Relaxed structures from a DFT study of these cases:
- interstitial B in Ni3Al (Pm-3m)
- a neutral Al vacancy in Ni3Al (Pm-3m)
- B trapped at a vacancy of Al in Ni3Al (Pm-3m)
- a neutral Ni vacancy in Ni3Al (Pm-3m)
- B trapped at a vacancy of Ni in Ni3Al (Pm-3m)
- B migration by the interstitial mechanism in Ni3Al (Pm-3m)

They can include metastable forms, forms that only their symmetry keeps from distorting, and reference structures, such as a clean host or a free molecule. Many lattices were held, and may come from another functional. Learned potentials proposed many of the starting structures, and made any amorphous part.

A perfect crystal (Ni3Al), loosely relaxed in PBEsol with the lattice free:
{"group": "Pm-3m", "cell": {"a": 3.519}, "sites": [["Al", "1a", 0, 0, 0], ["Ni", "3c", 0, 0.5, 0.5]]}

A perfect crystal (Ni3Al), loosely relaxed in RPBE with the lattice free:
{"group": "Pm-3m", "cell": {"a": 3.597}, "sites": [["Al", "1a", 0, 0, 0], ["Ni", "3c", 0, 0.5, 0.5]]}

A perfect crystal (Ni3Al), loosely relaxed in r2SCAN+rVV10 with the lattice free:
{"group": "Pm-3m", "cell": {"a": 3.515}, "sites": [["Al", "1a", 0, 0, 0], ["Ni", "3c", 0, 0.5, 0.5]]}

A perfect crystal (Ni3Al), loosely relaxed in r2SCAN with the lattice free:
{"group": "Pm-3m", "cell": {"a": 3.523}, "sites": [["Al", "1a", 0, 0, 0], ["Ni", "3c", 0, 0.5, 0.5]]}

A supercell (27 Al, 1 B and 81 Ni atoms), relaxed in r2SCAN:
109
Lattice="10.5702 0 0 0 10.5702 0 0 0 10.5702" pbc="T T T"
B 1.762 1.762 1.763
Ni 3.643 1.762 1.763
Ni 7.044 1.762 1.762
Ni 10.45 1.762 1.762
Ni 5.303 3.543 1.762
Ni 8.787 3.542 1.762
Ni 1.762 3.643 1.763
Ni 3.542 5.303 1.763
Ni 7.045 5.296 1.763
Ni 10.552 5.303 1.763
Ni 1.761 7.045 1.763
Ni 5.295 7.045 1.763
Ni 8.796 7.045 1.763
Ni 3.542 8.788 1.762
Ni 7.045 8.797 1.762
Ni 10.552 8.788 1.763
Ni 1.762 10.45 1.763
Ni 5.303 10.552 1.763
Ni 8.788 10.552 1.762
Ni 5.303 1.762 3.543
Ni 8.787 1.762 3.543
Al 3.543 3.543 3.544
Al 7.045 3.53 3.531
Al 10.549 3.543 3.544
Ni 1.762 5.303 3.543
Ni 5.292 5.293 3.532
Ni 8.799 5.293 3.531
Al 3.529 7.046 3.531
Al 7.046 7.046 3.53
Al 10.562 7.046 3.531
Ni 1.761 8.788 3.543
Ni 5.292 8.8 3.531
Ni 8.8 8.8 3.531
Al 3.543 10.55 3.544
Al 7.046 10.563 3.531
Al 10.55 10.55 3.544
Ni 1.762 1.762 3.644
Ni 3.542 1.762 5.305
Ni 7.045 1.762 5.296
Ni 10.552 1.762 5.304
Ni 1.761 3.543 5.304
Ni 5.292 3.531 5.294
Ni 8.799 3.531 5.294
Ni 3.53 5.293 5.294
Ni 7.045 5.29 5.291
Ni 10.564 5.293 5.294
Ni 1.761 7.045 5.296
Ni 5.289 7.045 5.291
Ni 8.802 7.046 5.291
Ni 3.53 8.8 5.294
Ni 7.045 8.803 5.291
Ni 10.564 8.8 5.293
Ni 1.761 10.552 5.304
Ni 5.292 10.564 5.294
Ni 8.8 10.564 5.294
Ni 1.761 1.762 7.046
Ni 5.295 1.762 7.046
Ni 8.796 1.762 7.046
Al 3.529 3.53 7.047
Al 7.046 3.529 7.047
Al 10.563 3.53 7.047
Ni 1.761 5.296 7.046
Ni 5.289 5.29 7.046
Ni 8.802 5.29 7.046
Al 3.529 7.047 7.047
Al 7.046 7.047 7.047
Al 10.563 7.046 7.047
Ni 1.761 8.797 7.046
Ni 5.289 8.803 7.046
Ni 8.803 8.803 7.046
Al 3.53 10.563 7.047
Al 7.046 10.564 7.047
Al 10.563 10.563 7.047
Ni 3.542 1.762 8.789
Ni 7.045 1.762 8.798
Ni 10.552 1.762 8.789
Ni 1.761 3.542 8.789
Ni 5.292 3.531 8.8
Ni 8.8 3.53 8.801
Ni 3.53 5.293 8.8
Ni 7.045 5.29 8.804
Ni 10.564 5.293 8.801
Ni 1.761 7.045 8.798
Ni 5.289 7.046 8.804
Ni 8.803 7.046 8.804
Ni 3.53 8.8 8.801
Ni 7.045 8.803 8.804
Ni 10.564 8.8 8.801
Ni 1.761 10.552 8.789
Ni 5.292 10.564 8.801
Ni 8.799 10.565 8.801
Ni 1.761 1.762 10.451
Ni 5.303 1.762 10.553
Ni 8.788 1.762 10.553
Al 3.542 3.543 10.551
Al 7.046 3.53 10.564
Al 10.55 3.543 10.551
Ni 1.761 5.303 10.553
Ni 5.292 5.293 10.565
Ni 8.8 5.293 10.565
Al 3.53 7.046 10.564
Al 7.046 7.046 10.565
Al 10.563 7.046 10.564
Ni 1.762 8.788 10.553
Ni 5.292 8.8 10.565
Ni 8.799 8.8 10.565
Al 3.543 10.55 10.551
Al 7.045 10.563 10.564
Al 10.55 10.55 10.551

A supercell (26 Al and 81 Ni atoms), relaxed in r2SCAN:
107
Lattice="10.5702 0 0 0 10.5702 0 0 0 10.5702" pbc="T T T"
Al 3.514 -0.001 0
Al 7.054 -0.001 0
Ni 1.735 1.734 0.001
Ni 5.284 1.757 0
Al 3.513 3.513 0
Al 7.056 3.513 0
Al 10.569 3.515 0
Ni 1.757 5.284 0.001
Ni 5.284 5.284 0
Ni 8.812 5.285 0
Al -0.001 7.055 0
Al 3.512 7.056 0
Al 7.056 7.057 0
Ni 1.734 8.836 0.003
Ni 5.284 8.812 0
Ni 1.735 0.002 1.734
Ni 8.835 -0.001 1.734
Ni 10.567 1.734 1.732
Ni -0.001 8.836 1.736
Ni 3.517 1.754 1.755
Ni 7.051 1.753 1.755
Ni 1.754 3.517 1.755
Ni 5.284 3.52 1.759
Ni 8.815 3.517 1.754
Ni -0.001 5.285 1.758
Ni 3.52 5.284 1.759
Ni 7.049 5.284 1.758
Ni 5.284 7.048 1.759
Ni 1.754 7.052 1.756
Ni 8.815 7.053 1.754
Ni 3.517 8.815 1.755
Ni 7.052 8.815 1.754
Ni 5.284 10.569 1.758
Al 3.513 -0.001 3.513
Al 7.056 -0.001 3.513
Ni 1.754 1.754 3.518
Ni 5.284 1.757 3.521
Ni 8.815 1.754 3.517
Al 3.518 3.518 3.519
Al 7.051 3.518 3.519
Al 10.569 3.512 3.513
Ni 1.757 5.284 3.521
Ni 5.285 5.284 3.523
Ni 8.811 5.284 3.521
Al -0.001 7.056 3.513
Al 3.518 7.05 3.519
Al 7.051 7.05 3.519
Ni 1.754 8.815 3.518
Ni 5.284 8.811 3.521
Ni 8.815 8.815 3.517
Al 10.569 10.569 3.516
Ni 1.757 -0.001 5.285
Ni -0.001 1.756 5.285
Ni 3.52 1.757 5.285
Ni 7.049 1.757 5.285
Ni 1.757 3.52 5.285
Ni 5.284 3.522 5.285
Ni 8.811 3.52 5.285
Ni -0.001 5.284 5.285
Ni 3.522 5.284 5.285
Ni 7.047 5.284 5.285
Ni 1.758 7.048 5.285
Ni 5.284 7.047 5.285
Ni 8.811 7.048 5.285
Ni -0.001 8.811 5.285
Ni 3.52 8.811 5.285
Ni 7.049 8.811 5.285
Ni 5.284 10.569 5.285
Ni 8.812 10.569 5.285
Ni 5.284 1.757 7.049
Ni 1.758 5.284 7.049
Ni 5.284 5.284 7.048
Ni 8.811 5.284 7.05
Ni 5.284 8.811 7.049
Al 3.512 -0.001 7.057
Al 7.056 -0.001 7.057
Ni 1.753 1.754 7.053
Ni 8.816 1.754 7.053
Al -0.001 3.513 7.058
Al 3.518 3.518 7.051
Al 7.051 3.518 7.051
Al -0.001 7.057 7.057
Al 3.518 7.051 7.052
Al 7.05 7.05 7.051
Ni 1.754 8.815 7.053
Ni 8.814 8.815 7.052
Al -0.001 10.569 7.055
Ni 1.734 0.001 8.836
Ni 5.284 -0.001 8.813
Ni 8.836 0.002 8.834
Ni 0 1.734 8.838
Ni 3.517 1.754 8.816
Ni 7.051 1.754 8.815
Ni 1.754 3.517 8.816
Ni 5.284 3.52 8.812
Ni 8.815 3.517 8.816
Ni -0.001 5.285 8.813
Ni 3.52 5.284 8.812
Ni 7.048 5.284 8.812
Ni 5.284 7.048 8.812
Ni 1.753 7.052 8.816
Ni 8.815 7.052 8.816
Ni 3.516 8.815 8.816
Ni 7.051 8.815 8.816
Ni 10.568 8.837 8.835
Ni 8.834 1.734 10.569
Ni 8.835 8.837 10.568

A supercell (26 Al and 81 Ni atoms), relaxed in r2SCAN:
107
Lattice="10.5702 0 0 0 10.5702 0 0 0 10.5702" pbc="T T T"
Ni 1.737 1.731 0.024
Ni 8.831 1.732 0.002
Ni 5.275 1.752 0.002
Ni 1.743 8.823 0.011
Ni 5.275 8.811 0.001
Ni 8.833 8.828 0.003
Ni 0.049 10.569 0.048
Al 3.489 10.566 0.04
Al 7.038 10.566 0.004
Ni 0.017 1.742 1.745
Ni 0.027 8.827 1.736
Ni 8.843 10.568 1.747
Ni 7.044 1.748 1.758
Ni 3.504 1.769 1.756
Ni 1.758 3.527 1.754
Ni 5.295 3.52 1.758
Ni 8.811 3.512 1.759
Ni 3.527 5.282 1.757
Ni 7.057 5.282 1.761
Ni 10.568 5.281 1.756
Ni 1.759 7.037 1.75
Ni 5.294 7.044 1.758
Ni 8.814 7.051 1.756
Ni 3.502 8.796 1.754
Ni 7.045 8.816 1.757
Ni 5.256 10.568 1.76
Ni 8.821 1.749 3.519
Ni 1.761 1.77 3.5
Ni 5.271 1.755 3.514
Al -0.001 3.526 3.521
Al 3.525 3.532 3.521
Al 7.049 3.51 3.522
Ni 1.763 5.283 3.522
Ni 5.293 5.283 3.522
Ni 8.806 5.282 3.521
Al 0.001 7.039 3.518
Al 3.525 7.033 3.521
Al 7.05 7.055 3.521
Ni 1.761 8.794 3.501
Ni 5.271 8.81 3.513
Ni 8.828 8.815 3.515
Al 0.044 10.567 3.485
Al 3.481 10.567 3.478
Al 7.047 10.566 3.513
Ni 0.004 1.752 5.271
Ni 3.516 1.755 5.269
Ni 7.045 1.752 5.279
Ni 1.762 3.519 5.292
Ni 5.284 3.516 5.283
Ni 8.808 3.513 5.283
Ni 0.001 5.281 5.289
Ni 3.525 5.281 5.29
Ni 7.048 5.283 5.284
Ni 1.762 7.042 5.294
Ni 5.285 7.048 5.282
Ni 8.811 7.049 5.282
Ni 0.006 8.811 5.272
Ni 3.517 8.81 5.27
Ni 7.049 8.812 5.277
Ni 1.762 10.568 5.252
Ni 5.272 10.568 5.27
Ni 8.822 10.567 5.27
Ni 1.757 1.744 7.043
Ni 8.812 1.747 7.042
Ni 5.279 1.751 7.046
Al 3.523 3.506 7.048
Al 7.048 3.512 7.046
Al 10.569 3.506 7.049
Ni 5.286 5.281 7.045
Ni 8.809 5.28 7.046
Al 7.049 7.049 7.046
Al 0 7.052 7.049
Al 3.524 7.054 7.047
Ni 1.759 8.817 7.043
Ni 5.282 8.812 7.044
Ni 8.816 8.811 7.041
Al 0.004 10.566 7.036
Al 3.515 10.567 7.045
Al 7.051 10.565 7.048
Ni 1.763 5.277 7.054
Ni 3.516 1.744 8.825
Ni 7.043 1.748 8.812
Ni 10.568 1.729 8.832
Ni 1.756 3.505 8.812
Ni 5.284 3.512 8.807
Ni 8.812 3.511 8.809
Ni 0 5.278 8.805
Ni 3.523 5.278 8.802
Ni 7.049 5.279 8.805
Ni 1.76 7.048 8.807
Ni 5.285 7.047 8.805
Ni 8.813 7.046 8.81
Ni 0.002 8.826 8.831
Ni 3.52 8.816 8.819
Ni 7.044 8.811 8.812
Ni 1.745 10.566 8.842
Ni 5.274 10.566 8.818
Ni 8.828 10.561 8.83
Al 3.521 3.523 10.567
Al 7.052 3.509 10.566
Al 10.567 3.527 10.566
Ni 1.76 5.28 10.563
Ni 5.291 5.28 10.566
Ni 8.808 5.28 10.568
Al 3.523 7.038 10.564
Al 10.568 7.032 10.565
Al 7.052 7.053 10.566

A supercell (26 Al, 1 B and 81 Ni atoms), relaxed in r2SCAN:
108
Lattice="10.5702 0 0 0 10.5702 0 0 0 10.5702" pbc="T T T"
Ni 5.285 1.755 -0.001
Al 3.489 3.488 0.001
Al 7.081 3.488 0.001
Ni 1.755 5.284 -0.001
Ni 5.285 5.284 -0.001
Ni 8.814 5.284 -0.001
Al 3.489 7.08 0.001
Al 7.081 7.08 0.001
Ni 5.285 8.814 -0.001
B 0.003 0.005 0.598
Ni 3.499 1.743 1.747
Ni 7.07 1.744 1.747
Ni 1.744 3.499 1.747
Ni 5.285 3.514 1.741
Ni 8.826 3.499 1.748
Ni 3.515 5.284 1.741
Ni 7.055 5.284 1.741
Ni 1.744 7.069 1.747
Ni 5.285 7.054 1.741
Ni 8.826 7.069 1.747
Ni 3.5 8.825 1.748
Ni 7.07 8.825 1.748
Ni 1.727 -0.001 1.764
Ni 5.285 0 1.757
Ni 8.842 -0.001 1.764
Ni -0.001 1.727 1.765
Ni 0 5.285 1.757
Ni -0.001 8.842 1.763
Al 3.527 -0.001 3.527
Al 7.042 -0.001 3.527
Ni 1.763 1.763 3.53
Ni 5.285 1.764 3.508
Ni 8.806 1.763 3.53
Al 0 3.527 3.527
Al 3.524 3.523 3.507
Al 7.046 3.524 3.507
Ni 1.764 5.284 3.508
Ni 5.285 5.284 3.507
Ni 8.805 5.284 3.508
Al -0.001 7.042 3.527
Al 3.524 7.045 3.507
Al 7.046 7.045 3.507
Ni 1.763 8.806 3.53
Ni 5.285 8.805 3.508
Ni 8.807 8.806 3.529
Al -0.001 -0.001 3.57
Ni 1.775 0 5.285
Ni 5.285 -0.001 5.288
Ni 8.795 0 5.285
Ni 0 1.775 5.285
Ni 3.533 1.768 5.285
Ni 7.037 1.768 5.285
Ni 1.768 3.532 5.285
Ni 5.285 3.527 5.284
Ni 8.801 3.532 5.285
Ni -0.001 5.284 5.288
Ni 3.527 5.284 5.284
Ni 7.042 5.285 5.284
Ni 1.768 7.037 5.285
Ni 5.285 7.042 5.283
Ni 8.801 7.037 5.285
Ni 0 8.794 5.285
Ni 3.532 8.801 5.285
Ni 7.037 8.801 5.285
Al -0.001 -0.001 7.003
Ni 1.765 1.765 7.034
Ni 8.804 1.765 7.034
Ni 1.765 8.803 7.033
Ni 8.804 8.803 7.034
Al 3.521 -0.001 7.054
Al 7.049 -0.001 7.054
Ni 5.285 1.763 7.06
Al -0.001 3.52 7.054
Al 3.525 3.524 7.061
Al 7.045 3.524 7.061
Ni 1.763 5.284 7.06
Ni 5.285 5.284 7.06
Ni 8.806 5.284 7.06
Al -0.001 7.048 7.054
Al 3.525 7.044 7.061
Al 7.045 7.044 7.061
Ni 5.285 8.806 7.06
Ni 5.285 -0.001 8.808
Ni -0.001 1.727 8.777
Ni 3.502 1.749 8.823
Ni 7.067 1.749 8.823
Ni 1.749 3.502 8.823
Ni 5.285 3.516 8.827
Ni 8.82 3.502 8.823
Ni 0 5.284 8.808
Ni 3.517 5.284 8.827
Ni 7.052 5.284 8.827
Ni 1.75 7.066 8.823
Ni 5.285 7.052 8.827
Ni 8.82 7.066 8.823
Ni -0.001 8.84 8.777
Ni 3.503 8.819 8.823
Ni 7.066 8.819 8.823
Ni 1.728 10.569 8.777
Ni 8.841 10.568 8.777
Al 3.522 -0.001 10.562
Al 7.047 -0.001 10.562
Ni 1.641 1.641 10.559
Ni 8.928 1.642 10.559
Al -0.001 3.522 10.562
Al -0.001 7.047 10.562
Ni 1.643 8.926 10.559
Ni 8.926 8.925 10.559

A supercell (27 Al and 80 Ni atoms), relaxed in r2SCAN:
107
Lattice="10.5702 0 0 0 10.5702 0 0 0 10.5702" pbc="T T T"
Al 0.043 0.044 0
Al 3.479 0.043 0
Al 7.045 0.007 0
Ni 5.257 1.761 0
Ni 8.833 1.761 0
Al 0.042 3.478 -0.001
Al 3.478 3.477 0
Al 7.046 3.516 0
Ni 1.761 5.257 -0.001
Ni 5.271 5.272 0
Ni 8.82 5.273 0
Al 0.007 7.046 0
Al 3.515 7.046 0
Al 7.046 7.046 0
Ni 1.761 8.836 0
Ni 5.272 8.82 0
Ni 8.82 8.821 0
Ni 1.761 0.018 1.773
Ni 5.273 0.004 1.756
Ni 8.818 0.003 1.756
Ni 0.014 1.761 1.774
Ni 3.504 1.762 1.774
Ni 7.044 1.761 1.753
Ni 1.761 3.502 1.772
Ni 5.274 3.52 1.756
Ni 8.818 3.52 1.756
Ni 0.003 5.273 1.756
Ni 3.519 5.272 1.756
Ni 7.045 5.282 1.754
Ni 1.761 7.045 1.752
Ni 5.281 7.045 1.754
Ni 8.811 7.045 1.754
Ni 0.003 8.819 1.756
Ni 3.52 8.819 1.756
Ni 7.045 8.811 1.754
Ni 1.762 1.761 3.534
Ni 5.293 1.761 3.522
Ni 8.798 1.761 3.523
Al 3.525 3.526 3.533
Al 7.046 3.526 3.513
Al 10.567 3.525 3.533
Ni 1.762 5.292 3.521
Ni 5.284 5.285 3.52
Ni 8.808 5.285 3.52
Al 3.525 7.046 3.513
Al 7.046 7.046 3.518
Al 10.567 7.046 3.513
Ni 1.762 8.799 3.522
Ni 5.284 8.807 3.52
Ni 8.807 8.808 3.52
Al 3.525 10.567 3.533
Al 7.045 10.567 3.514
Al 10.567 10.567 3.534
Ni 3.528 1.761 5.285
Ni 7.045 1.761 5.285
Ni 10.565 1.761 5.285
Ni 1.761 3.528 5.285
Ni 5.29 3.525 5.285
Ni 8.802 3.525 5.285
Ni 3.525 5.29 5.285
Ni 7.045 5.286 5.285
Ni 10.569 5.289 5.285
Ni 1.761 7.045 5.285
Ni 5.285 7.045 5.285
Ni 8.807 7.045 5.285
Ni 3.525 8.802 5.285
Ni 7.045 8.806 5.285
Ni 10.569 8.802 5.285
Ni 1.761 10.565 5.285
Ni 5.289 10.568 5.285
Ni 8.802 10.568 5.285
Ni 1.761 1.761 7.036
Ni 5.293 1.761 7.047
Ni 8.798 1.761 7.047
Al 3.525 3.525 7.037
Al 10.567 3.525 7.037
Ni 1.761 5.292 7.049
Ni 5.284 5.285 7.05
Ni 1.761 8.799 7.047
Ni 8.808 8.808 7.05
Al 3.526 10.567 7.037
Al 10.567 10.567 7.036
Al 7.045 3.526 7.057
Ni 8.808 5.285 7.05
Al 3.525 7.046 7.057
Al 7.046 7.046 7.052
Al 10.567 7.046 7.057
Ni 5.284 8.807 7.05
Al 7.045 10.567 7.056
Ni 1.76 0.02 8.797
Ni 5.273 0.003 8.814
Ni 8.818 0.003 8.814
Ni 0.014 1.761 8.796
Ni 3.505 1.761 8.796
Ni 7.044 1.761 8.817
Ni 1.761 3.502 8.797
Ni 5.273 3.52 8.814
Ni 8.818 3.52 8.814
Ni 0.003 5.273 8.814
Ni 3.519 5.272 8.815
Ni 7.045 5.282 8.816
Ni 1.761 7.046 8.817
Ni 5.281 7.045 8.816
Ni 8.811 7.045 8.816
Ni 0.003 8.82 8.814
Ni 3.52 8.82 8.814
Ni 7.045 8.811 8.816

A supercell (27 Al, 1 B and 80 Ni atoms), relaxed in r2SCAN:
108
Lattice="10.5702 0 0 0 10.5702 0 0 0 10.5702" pbc="T T T"
Al 0.036 0.035 0.003
Al 3.487 0.035 0.004
Al 7.046 0.001 0.009
Ni 5.277 1.761 0.017
Ni 8.816 1.761 0.016
Al 0.036 3.486 0.004
Al 3.487 3.486 0.003
Al 7.047 3.521 0.009
Ni 1.762 5.276 0.016
Ni 5.276 5.275 0.005
Ni 8.817 5.276 0.005
Al 0.002 7.046 0.009
Al 3.522 7.046 0.009
Al 7.047 7.046 0.008
Ni 1.762 8.815 0.016
Ni 5.277 8.817 0.005
Ni 8.817 8.816 0.005
Ni 1.761 0.016 1.779
Ni 5.272 0.003 1.761
Ni 8.822 0.003 1.761
Ni 0.017 1.76 1.779
Ni 3.503 1.76 1.778
Ni 7.046 1.761 1.769
Ni 1.761 3.502 1.778
Ni 5.271 3.519 1.762
Ni 8.822 3.52 1.761
Ni 0.004 5.271 1.761
Ni 3.52 5.271 1.762
Ni 7.045 5.282 1.758
Ni 1.762 7.045 1.769
Ni 5.282 7.045 1.758
Ni 8.811 7.045 1.757
Ni 0.003 8.821 1.761
Ni 3.521 8.821 1.761
Ni 7.046 8.81 1.758
Ni 1.761 1.76 3.534
Ni 5.287 1.761 3.525
Ni 8.806 1.761 3.525
Al 3.525 3.524 3.541
Al 7.047 3.528 3.51
Al 10.568 3.525 3.541
Ni 1.762 5.286 3.525
Ni 5.286 5.285 3.516
Ni 8.807 5.285 3.516
Al 3.529 7.046 3.51
Al 7.047 7.046 3.513
Al 10.565 7.046 3.51
Ni 1.762 8.805 3.525
Ni 5.286 8.806 3.516
Ni 8.807 8.807 3.517
Al 3.525 10.567 3.541
Al 7.047 10.564 3.511
Al 10.568 10.567 3.542
Ni 3.527 1.761 5.297
Ni 7.045 1.762 5.264
Ni 10.568 1.762 5.298
Ni 1.762 3.526 5.297
Ni 5.295 3.529 5.278
Ni 8.798 3.529 5.278
Ni 3.53 5.294 5.278
Ni 7.045 5.289 5.277
Ni 10.565 5.295 5.278
Ni 1.762 7.045 5.264
Ni 5.289 7.045 5.277
Ni 8.804 7.045 5.278
Ni 3.53 8.797 5.278
Ni 7.046 8.803 5.278
Ni 10.566 8.797 5.278
Ni 1.762 10.568 5.297
Ni 5.295 10.565 5.278
Ni 8.798 10.565 5.278
Ni 5.316 1.761 7.027
Ni 8.776 1.762 7.027
Al 3.544 3.543 7.029
Al 7.046 3.531 7.048
Al 10.55 3.543 7.029
Ni 1.762 5.316 7.027
Ni 5.292 5.292 7.044
Ni 8.801 5.292 7.045
Al 3.532 7.046 7.048
Al 7.047 7.046 7.047
Al 10.562 7.046 7.048
Ni 1.762 8.775 7.027
Ni 5.293 8.8 7.045
Ni 8.801 8.8 7.045
Al 3.544 10.549 7.029
Al 10.55 10.55 7.029
Al 7.046 10.561 7.048
Ni 1.762 1.761 7.062
Ni 3.611 1.761 8.796
Ni 7.045 1.762 8.818
Ni 10.483 1.761 8.796
Ni 5.292 3.533 8.814
Ni 8.802 3.533 8.814
Ni 1.762 3.609 8.796
Ni 3.533 5.291 8.814
Ni 7.045 5.289 8.818
Ni 10.562 5.291 8.814
Ni 1.762 7.044 8.818
Ni 5.29 7.045 8.818
Ni 8.804 7.045 8.818
Ni 3.534 8.801 8.814
Ni 7.046 8.803 8.818
Ni 10.562 8.8 8.813
Ni 1.762 10.481 8.796
Ni 5.292 10.561 8.813
Ni 8.801 10.561 8.813
B 1.762 1.76 9.196

A supercell (27 Al, 1 B and 80 Ni atoms), relaxed in r2SCAN:
108
Lattice="10.5702 0 0 0 10.5702 0 0 0 10.5702" pbc="T T T"
Ni 5.323 1.761 0
Ni 8.769 1.761 0
Al 7.046 3.538 0
Al 3.578 3.58 0.001
Al 10.515 3.579 0
Ni 1.762 5.326 0
Ni 5.306 5.306 0
Ni 8.786 5.305 0
Al 3.539 7.046 0
Al 7.046 7.046 0
Al 10.554 7.046 0
Ni 1.762 8.767 0.001
Ni 5.306 8.786 0
Ni 8.786 8.786 0
Al 3.578 10.512 0
Al 10.514 10.512 0
Al 7.046 10.555 0
Ni 1.762 0.046 1.627
Ni 0.054 1.761 1.621
Ni 3.468 1.761 1.621
Ni 1.762 3.474 1.624
Ni 5.284 0.003 1.762
Ni 8.808 0.002 1.762
Ni 7.045 1.761 1.776
Ni 5.285 3.521 1.763
Ni 8.808 3.52 1.762
Ni 0.002 5.285 1.762
Ni 3.521 5.285 1.763
Ni 7.046 5.284 1.78
Ni 1.761 7.045 1.777
Ni 5.286 7.045 1.781
Ni 8.806 7.045 1.78
Ni 0.002 8.806 1.763
Ni 3.521 8.806 1.763
Ni 7.045 8.808 1.78
Al 0.018 0.017 3.489
Al 3.504 0.018 3.489
Al 7.046 0.006 3.534
Ni 1.761 1.761 3.472
Ni 5.259 1.761 3.504
Ni 8.834 1.761 3.504
Al 0.019 3.504 3.489
Al 3.504 3.504 3.489
Al 7.047 3.515 3.534
Ni 1.762 5.259 3.505
Ni 5.275 5.274 3.532
Ni 8.818 5.274 3.532
Al 0.006 7.046 3.535
Al 3.517 7.046 3.535
Al 7.046 7.046 3.54
Ni 1.761 8.832 3.505
Ni 5.275 8.818 3.532
Ni 8.817 8.817 3.532
Ni 1.761 0.015 5.285
Ni 5.265 0.012 5.285
Ni 8.826 0.011 5.285
Ni 0.017 1.76 5.285
Ni 3.503 1.761 5.285
Ni 7.045 1.761 5.285
Ni 1.761 3.503 5.286
Ni 5.265 3.509 5.285
Ni 8.827 3.509 5.285
Ni 0.012 5.265 5.285
Ni 3.51 5.265 5.286
Ni 7.045 5.274 5.285
Ni 1.761 7.044 5.285
Ni 5.275 7.045 5.285
Ni 8.817 7.044 5.285
Ni 0.011 8.826 5.285
Ni 3.51 8.826 5.285
Ni 7.045 8.817 5.285
Al 7.046 0.006 7.037
Al 7.046 3.515 7.036
Ni 5.275 5.274 7.038
Ni 8.818 5.274 7.038
Al 0.006 7.046 7.036
Al 3.517 7.046 7.035
Al 7.046 7.046 7.031
Ni 5.275 8.818 7.038
Ni 8.817 8.817 7.039
Al 0.018 0.017 7.082
Al 3.504 0.018 7.082
Ni 1.761 1.76 7.098
Ni 5.258 1.761 7.067
Ni 8.834 1.761 7.067
Al 0.018 3.504 7.082
Al 3.504 3.504 7.082
Ni 1.761 5.26 7.066
Ni 1.761 8.832 7.065
Ni 5.284 0.003 8.809
Ni 8.808 0.003 8.809
Ni 7.045 1.761 8.794
Ni 5.284 3.52 8.808
Ni 8.808 3.52 8.808
Ni 0.002 5.286 8.808
Ni 3.521 5.286 8.807
Ni 7.046 5.284 8.79
Ni 1.761 7.046 8.794
Ni 5.286 7.045 8.79
Ni 8.806 7.045 8.791
Ni 0.002 8.806 8.808
Ni 3.522 8.807 8.808
Ni 7.045 8.808 8.791
Ni 1.761 0.045 8.945
Ni 1.761 3.477 8.945
Ni 0.055 1.761 8.951
Ni 3.467 1.762 8.951
B 1.764 1.766 10.564
